Relaxed crystal structures

HoTiB4 (P6/mmm), relaxed in r2SCAN:
{"group": "P6/mmm", "cell": {"a": 3.125, "c": 7.135}, "sites": [["Ho", "1a", 0, 0, 0], ["Ti", "1b", 0, 0, 0.5], ["B", "4h", "1/3", "2/3", 0.2786]]}

TiNbB4 (Immm), relaxed in r2SCAN:
{"group": "Immm", "cell": {"a": 3.067, "b": 5.311, "c": 6.547}, "sites": [["Nb", "2a", 0, 0, 0], ["Ti", "2c", 0.5, 0.5, 0], ["B", "8l", 0, 0.3335, 0.2477]]}

TiWB4 (Immm), relaxed in r2SCAN:
{"group": "Immm", "cell": {"a": 3.044, "b": 5.265, "c": 6.404}, "sites": [["W", "2a", 0, 0, 0], ["Ti", "2c", 0.5, 0.5, 0], ["B", "8l", 0, 0.3341, 0.2468]]}

TiMoB4 (Immm), relaxed in PBEsol:
{"group": "Immm", "cell": {"a": 3.037, "b": 5.259, "c": 6.349}, "sites": [["Mo", "2a", 0, 0, 0], ["Ti", "2c", 0.5, 0.5, 0], ["B", "8l", 0, 0.3339, 0.2468]]}

TiMoB4 (Pmmm), relaxed in r2SCAN:
{"group": "Pmmm", "cell": {"a": 3.045, "b": 5.27, "c": 3.208}, "sites": [["Mo", "1a", 0, 0, 0], ["Ti", "1f", 0.5, 0.5, 0], ["B", "2n", 0, 0.3359, 0.5], ["B", "2p", 0.5, 0.169, 0.5]]}

TiBeB4 (Immm), relaxed in r2SCAN:
{"group": "Immm", "cell": {"a": 2.991, "b": 5.085, "c": 6.417}, "sites": [["Be", "2a", 0, 0, 0], ["Ti", "2c", 0.5, 0.5, 0], ["B", "8l", 0, 0.3308, 0.2454]]}

TiMoBe4 (F-43m), relaxed in PBEsol:
{"group": "F-43m", "cell": {"a": 6.302}, "sites": [["Mo", "4a", 0, 0, 0], ["Ti", "4c", 0.25, 0.25, 0.25], ["Be", "16e", 0.6255, 0.6255, 0.6255]]}

TiAlB4 (Immm), relaxed in r2SCAN:
{"group": "Immm", "cell": {"a": 3.002, "b": 5.162, "c": 6.569}, "sites": [["Al", "2a", 0, 0, 0], ["Ti", "2c", 0.5, 0.5, 0], ["B", "8l", 0, 0.3337, 0.2493]]}
